Relaxed crystal structures

ZrSnSe2S2 (P-3m1), relaxed in r2SCAN+rVV10:
{"group": "P-3m1", "cell": {"a": 3.747, "c": 12.148}, "sites": [["Zr", "1a", 0, 0, 0], ["Sn", "1b", 0, 0, 0.5], ["S", "2d", "1/3", "2/3", 0.116], ["Se", "2d", "1/3", "2/3", 0.6317]]}

SnSeS (P-3m1), relaxed in r2SCAN+rVV10:
{"group": "P-3m1", "cell": {"a": 3.744, "c": 24.389}, "sites": [["Sn", "2c", 0, 0, 0.1199], ["Sn", "2c", 0, 0, 0.3699], ["S", "2d", "1/3", "2/3", 0.9389], ["S", "2d", "1/3", "2/3", 0.1788], ["Se", "2d", "1/3", "2/3", 0.6957], ["Se", "2d", "1/3", "2/3", 0.4356]]}

SnS2 (P-31c), relaxed in r2SCAN+rVV10:
{"group": "P-31c", "cell": {"a": 9.669, "c": 12.636}, "sites": [["Sn", "2b", 0, 0, 0], ["Sn", "12i", 0.1427, 0.4282, -0.0014], ["S", "4f", "1/3", "2/3", 0.1135], ["S", "12i", 0.1909, 0.2378, 0.1164], ["S", "12i", 0.4744, 0.0938, 0.1167]]}

SnSeS (R-3m), relaxed in rev-vdW-DF2:
{"group": "R-3m", "cell": {"a": 3.771, "c": 36.876}, "sites": [["Sn", "3a", 0, 0, 0], ["Sn", "3b", 0, 0, 0.5], ["S", "6c", 0, 0, 0.3727], ["Se", "6c", 0, 0, 0.1226]]}

Sn3Se2S4 (P-3m1), relaxed in r2SCAN:
{"group": "P-3m1", "cell": {"a": 3.73, "c": 19.312}, "sites": [["Sn", "1a", 0, 0, 0], ["Sn", "2d", "1/3", "2/3", 0.3382], ["Se", "2d", "1/3", "2/3", 0.0832], ["S", "2c", 0, 0, 0.2636], ["S", "2d", "1/3", "2/3", 0.5872]]}

Sn2SeS3 (R-3m), relaxed in r2SCAN:
{"group": "R-3m", "cell": {"a": 3.717, "c": 76.888}, "sites": [["Sn", "3a", 0, 0, 0], ["Sn", "3b", 0, 0, 0.5], ["Sn", "6c", 0, 0, 0.2482], ["Se", "6c", 0, 0, 0.3124], ["S", "6c", 0, 0, 0.0664], ["S", "6c", 0, 0, 0.4373], ["S", "6c", 0, 0, 0.1855]]}

Sn3Se2S4 (P-3m1), relaxed in r2SCAN+rVV10:
{"group": "P-3m1", "cell": {"a": 3.716, "c": 18.384}, "sites": [["Sn", "1a", 0, 0, 0], ["Sn", "2d", "1/3", "2/3", 0.3382], ["Se", "2d", "1/3", "2/3", 0.0875], ["S", "2c", 0, 0, 0.2597], ["S", "2d", "1/3", "2/3", 0.5833]]}

Sn3Se2S4 (P-3m1), relaxed in r2SCAN+rVV10:
{"group": "P-3m1", "cell": {"a": 3.716, "c": 18.156}, "sites": [["Sn", "1a", 0, 0, 0], ["Sn", "2c", 0, 0, 0.3379], ["Se", "2d", "1/3", "2/3", 0.0887], ["S", "2d", "1/3", "2/3", 0.7418], ["S", "2d", "1/3", "2/3", 0.4174]]}

Sn3Se2S4 (C2/m), relaxed in r2SCAN+rVV10:
{"group": "C2/m", "cell": {"a": 6.434, "b": 11.144, "c": 6.085, "beta": 89.51}, "sites": [["Sn", "2a", 0, 0, 0], ["Sn", "4g", 0, 0.33, 0], ["Se", "4i", 0.3316, 0, 0.2631], ["S", "8j", 0.8313, 0.1665, 0.2387]]}

Sn3Se2S4 (C2/m), relaxed in r2SCAN+rVV10:
{"group": "C2/m", "cell": {"a": 19.278, "b": 3.718, "c": 6.082, "beta": 89.95}, "sites": [["Sn", "2a", 0, 0, 0], ["Sn", "4i", 0.3327, 0, -0.0023], ["Se", "4i", 0.111, 0, 0.2672], ["S", "4i", 0.443, 0, 0.2362], ["S", "4i", 0.7789, 0, 0.2375]]}
